Relaxed structures from a DFT study of N on Si's site in Si3N4 (P63/m)

They can include metastable forms, forms that only their symmetry keeps from distorting, and reference structures, such as a clean host or a free molecule. Many lattices were held, and may come from another functional. Learned potentials proposed many of the starting structures, and made any amorphous part.

A supercell with the defect (49 N and 35 Si atoms, charge -3), relaxed in HSE06:
84
Lattice="3.8027 -6.5865 -5.8122 3.8027 6.5865 -5.8122 7.6055 0 5.8122" pbc="T T T"
N 6.27 -1.946 -9.445
N 10.001 -0.185 -9.445
N 6.582 2.171 -9.437
Si 5.381 -1.537 -8.012
Si 9.99 -1.182 -7.991
N 5.254 0.203 -7.984
Si 7.4 2.673 -7.99
N 6.159 -2.039 -6.559
Si 7.856 -2.497 -6.548
N 9.658 -0.292 -6.547
Si 5.193 1.147 -6.54
Si 9.755 1.445 -6.482
N 6.594 2.184 -6.529
N 8.466 -0.848 -5.88
N 5.181 -4.613 -5.083
Si 3.588 -3.923 -5.081
N 11.53 -2.279 -5.127
N 3.801 -2.21 -5.053
N 8.668 -2.187 -5.085
Si 5.398 -1.532 -5.1
Si 12.959 -1.543 -5.09
N 5.214 0.199 -5.086
N 12.865 0.214 -5.083
Si 7.406 2.677 -5.067
N 4.838 4.398 -5.108
N 7.603 4.405 -5.084
Si 6.223 5.449 -5.081
N 8.992 2.023 -5.05
N 3.794 2.166 -3.67
Si 4.009 3.883 -3.662
Si 6.03 -5.039 -3.622
N 7.619 -4.35 -3.648
Si 7.861 -2.61 -3.648
N 6.237 -1.945 -3.629
N 2.404 -0.237 -3.614
Si 12.749 1.142 -3.633
Si 5.191 1.151 -3.633
Si 9.827 1.487 -3.584
N 6.594 2.172 -3.621
N 11.415 2.236 -3.631
N 10.086 -0.102 -3.474
N 4.87 4.312 -2.268
N 5.192 -4.582 -2.171
Si 11.197 -3.905 -2.198
N 3.812 -2.194 -2.158
N 11.405 -2.209 -2.161
Si 5.403 -1.51 -2.178
Si 2.435 -1.154 -2.162
Si 10.039 -1.127 -2.229
N 5.197 0.212 -2.173
N 7.604 4.419 -2.215
Si 9.196 5.075 -2.169
N 8.626 -2.193 -2.15
N 8.992 2.061 -2.14
Si 7.396 2.701 -2.148
N 3.811 2.258 -0.757
Si 8.985 -5.444 -0.709
N 7.567 -4.449 -0.72
N 10.386 -4.412 -0.731
Si 7.806 -2.714 -0.731
N 6.235 -1.959 -0.72
N 2.4 -0.183 -0.722
N 10.015 -0.239 -0.696
Si 5.166 1.206 -0.729
Si 9.812 1.479 -0.728
Si 2.245 1.571 -0.734
N 6.6 2.148 -0.726
N 11.414 2.188 -0.735
Si 11.62 3.909 -0.741
N 10.089 4.68 -0.748
N 8.62 -2.193 0.722
Si 5.392 -1.501 0.728
Si 10.024 -1.17 0.73
N 5.185 0.222 0.721
N 8.969 1.847 0.728
Si 7.427 2.725 0.719
Si 7.818 -2.662 2.18
N 6.245 -1.922 2.179
Si 5.184 1.179 2.177
Si 9.806 1.486 2.166
N 6.602 2.145 2.178
N 8.646 -2.177 3.629
N 5.176 0.216 3.634
N 8.977 1.951 3.624

A supercell with the defect (49 N and 35 Si atoms, charge -3), relaxed in PBEsol:
84
Lattice="3.8027 -6.5865 -5.8122 3.8027 6.5865 -5.8122 7.6055 0 5.8122" pbc="T T T"
N 6.272 -1.96 -9.448
N 10.004 -0.172 -9.441
N 6.568 2.168 -9.434
Si 5.389 -1.552 -8.011
Si 10.002 -1.169 -7.989
N 5.258 0.189 -7.983
Si 7.386 2.674 -7.988
N 6.168 -2.059 -6.556
Si 7.874 -2.5 -6.54
N 9.653 -0.281 -6.536
Si 5.185 1.135 -6.54
Si 9.755 1.46 -6.48
N 6.582 2.181 -6.527
N 8.473 -0.834 -5.876
N 5.172 -4.604 -5.081
Si 3.573 -3.921 -5.078
N 3.803 -2.208 -5.05
N 8.708 -2.203 -5.074
N 11.492 -2.249 -5.137
Si 12.955 -1.554 -5.09
Si 5.408 -1.546 -5.098
N 5.21 0.186 -5.086
N 12.873 0.203 -5.083
Si 7.392 2.68 -5.066
N 4.852 4.401 -5.107
N 7.602 4.405 -5.083
Si 6.232 5.463 -5.079
N 8.988 2.041 -5.049
N 3.794 2.167 -3.67
Si 4.023 3.883 -3.663
Si 6.024 -5.025 -3.621
N 7.619 -4.352 -3.645
Si 7.88 -2.616 -3.646
N 6.252 -1.953 -3.628
N 2.409 -0.222 -3.616
Si 5.182 1.139 -3.633
Si 12.739 1.128 -3.632
Si 9.823 1.491 -3.59
N 6.584 2.164 -3.62
N 11.414 2.234 -3.632
N 10.099 -0.109 -3.512
N 4.886 4.312 -2.265
N 5.188 -4.568 -2.167
Si 11.183 -3.903 -2.197
N 3.814 -2.194 -2.156
N 11.405 -2.207 -2.16
Si 5.411 -1.524 -2.176
Si 2.445 -1.139 -2.16
Si 10.047 -1.117 -2.238
N 5.191 0.199 -2.172
N 7.606 4.416 -2.218
Si 9.203 5.06 -2.167
N 8.642 -2.191 -2.147
N 8.988 2.069 -2.147
Si 7.383 2.7 -2.149
N 3.815 2.264 -0.755
Si 8.98 -5.455 -0.709
N 7.57 -4.448 -0.719
N 10.375 -4.412 -0.73
Si 7.823 -2.716 -0.727
N 6.247 -1.966 -0.718
N 2.406 -0.166 -0.72
N 10.022 -0.225 -0.704
Si 5.157 1.194 -0.728
Si 9.807 1.495 -0.729
Si 2.242 1.589 -0.733
N 6.592 2.14 -0.725
N 11.414 2.189 -0.735
Si 11.634 3.909 -0.74
N 10.095 4.672 -0.742
N 8.637 -2.191 0.722
Si 5.399 -1.515 0.73
Si 10.036 -1.156 0.728
N 5.177 0.209 0.72
N 8.957 1.867 0.726
Si 7.406 2.741 0.718
Si 7.835 -2.663 2.181
N 6.259 -1.925 2.181
Si 5.175 1.165 2.177
Si 9.799 1.503 2.165
N 6.592 2.142 2.177
N 8.661 -2.174 3.63
N 5.169 0.203 3.635
N 8.969 1.96 3.624

A supercell with the defect (49 N and 35 Si atoms, charge -3), relaxed in RPBE:
84
Lattice="3.8027 -6.5865 -5.8122 3.8027 6.5865 -5.8122 7.6055 0 5.8122" pbc="T T T"
N 6.274 -1.954 -9.446
N 9.997 -0.175 -9.441
N 6.572 2.164 -9.433
Si 5.387 -1.55 -8.01
Si 10 -1.171 -7.987
N 5.263 0.191 -7.981
Si 7.388 2.674 -7.987
N 6.166 -2.058 -6.555
Si 7.873 -2.496 -6.537
N 9.667 -0.275 -6.538
Si 5.187 1.137 -6.539
Si 9.759 1.465 -6.481
N 6.586 2.178 -6.526
N 8.461 -0.815 -5.877
N 5.171 -4.61 -5.081
Si 3.575 -3.924 -5.078
N 3.801 -2.209 -5.05
N 8.707 -2.211 -5.07
N 11.49 -2.246 -5.133
Si 12.953 -1.554 -5.089
Si 5.405 -1.545 -5.097
N 5.213 0.187 -5.086
N 12.874 0.203 -5.082
Si 7.397 2.678 -5.065
N 4.849 4.402 -5.106
N 7.603 4.405 -5.081
Si 6.229 5.461 -5.079
N 8.993 2.041 -5.049
N 3.794 2.167 -3.669
Si 4.021 3.884 -3.661
Si 6.023 -5.03 -3.62
N 7.617 -4.355 -3.641
Si 7.873 -2.617 -3.645
N 6.25 -1.949 -3.627
N 2.405 -0.224 -3.616
Si 5.185 1.141 -3.633
Si 12.742 1.128 -3.631
Si 9.824 1.484 -3.59
N 6.59 2.16 -3.62
N 11.415 2.233 -3.63
N 10.095 -0.117 -3.521
N 4.885 4.311 -2.263
N 5.188 -4.569 -2.168
Si 11.185 -3.905 -2.196
N 3.813 -2.193 -2.155
N 11.404 -2.208 -2.161
Si 5.411 -1.52 -2.175
Si 2.442 -1.141 -2.16
Si 10.044 -1.116 -2.242
N 5.195 0.202 -2.172
N 7.606 4.416 -2.215
Si 9.204 5.064 -2.166
N 8.637 -2.186 -2.149
N 8.989 2.064 -2.148
Si 7.386 2.698 -2.148
N 3.814 2.263 -0.753
Si 8.982 -5.454 -0.708
N 7.573 -4.445 -0.719
N 10.378 -4.415 -0.73
Si 7.822 -2.711 -0.728
N 6.248 -1.96 -0.717
N 2.4 -0.169 -0.72
N 10.017 -0.227 -0.705
Si 5.16 1.195 -0.727
Si 9.806 1.492 -0.729
Si 2.242 1.585 -0.732
N 6.597 2.137 -0.723
N 11.414 2.188 -0.734
Si 11.632 3.91 -0.739
N 10.096 4.677 -0.741
N 8.632 -2.188 0.723
Si 5.399 -1.511 0.731
Si 10.032 -1.157 0.727
N 5.18 0.211 0.721
N 8.955 1.861 0.727
Si 7.409 2.742 0.72
Si 7.832 -2.663 2.181
N 6.26 -1.919 2.182
Si 5.177 1.167 2.178
Si 9.799 1.5 2.165
N 6.595 2.139 2.177
N 8.657 -2.173 3.631
N 5.171 0.205 3.636
N 8.968 1.955 3.625

A supercell with the defect (49 N and 35 Si atoms, charge -3), relaxed in r2SCAN:
84
Lattice="3.8027 -6.5865 -5.8122 3.8027 6.5865 -5.8122 7.6055 0 5.8122" pbc="T T T"
N 6.269 -1.945 -9.444
N 9.998 -0.188 -9.446
N 6.584 2.172 -9.435
Si 5.382 -1.536 -8.009
Si 9.993 -1.184 -7.992
N 5.255 0.204 -7.983
Si 7.401 2.674 -7.988
N 6.16 -2.038 -6.556
N 9.666 -0.281 -6.554
Si 7.859 -2.495 -6.543
Si 5.194 1.148 -6.539
Si 9.761 1.455 -6.483
N 6.595 2.184 -6.527
N 8.458 -0.823 -5.891
N 5.181 -4.615 -5.083
Si 3.589 -3.923 -5.08
N 11.522 -2.273 -5.13
N 3.801 -2.209 -5.055
N 8.672 -2.217 -5.075
Si 5.399 -1.531 -5.098
Si 12.956 -1.541 -5.089
N 5.214 0.199 -5.085
N 12.866 0.215 -5.081
N 8.996 2.027 -5.051
Si 7.409 2.677 -5.065
N 4.838 4.396 -5.107
N 7.603 4.404 -5.083
Si 6.221 5.447 -5.082
N 3.794 2.167 -3.667
Si 4.008 3.885 -3.661
Si 6.027 -5.044 -3.622
N 7.615 -4.357 -3.64
Si 7.857 -2.618 -3.643
N 6.237 -1.944 -3.627
N 2.405 -0.237 -3.615
Si 12.754 1.143 -3.632
Si 5.192 1.152 -3.632
Si 9.827 1.481 -3.587
N 6.597 2.17 -3.619
N 11.415 2.232 -3.629
N 10.075 -0.112 -3.487
N 4.87 4.313 -2.266
N 5.192 -4.579 -2.171
Si 11.197 -3.906 -2.196
N 3.812 -2.193 -2.158
N 11.406 -2.208 -2.164
Si 5.403 -1.508 -2.176
Si 2.433 -1.154 -2.162
Si 10.036 -1.129 -2.234
N 5.197 0.213 -2.173
N 7.606 4.416 -2.213
Si 9.197 5.076 -2.167
N 8.626 -2.194 -2.149
N 8.995 2.059 -2.141
Si 7.4 2.698 -2.147
N 3.81 2.256 -0.755
Si 8.986 -5.444 -0.708
N 7.571 -4.443 -0.718
N 10.387 -4.412 -0.729
Si 7.807 -2.709 -0.729
N 6.236 -1.956 -0.718
N 2.398 -0.185 -0.722
N 10.015 -0.238 -0.698
Si 5.167 1.206 -0.728
Si 9.811 1.479 -0.726
Si 2.245 1.568 -0.734
N 6.601 2.147 -0.725
N 11.413 2.188 -0.732
Si 11.618 3.91 -0.74
N 10.09 4.683 -0.746
N 8.621 -2.193 0.724
Si 5.393 -1.499 0.73
Si 10.024 -1.17 0.729
N 5.184 0.223 0.721
N 8.967 1.85 0.73
Si 7.423 2.729 0.721
Si 7.818 -2.665 2.181
N 6.247 -1.92 2.18
Si 5.183 1.178 2.178
Si 9.806 1.486 2.166
N 6.601 2.145 2.18
N 8.646 -2.18 3.629
N 5.174 0.216 3.635
N 8.977 1.95 3.625
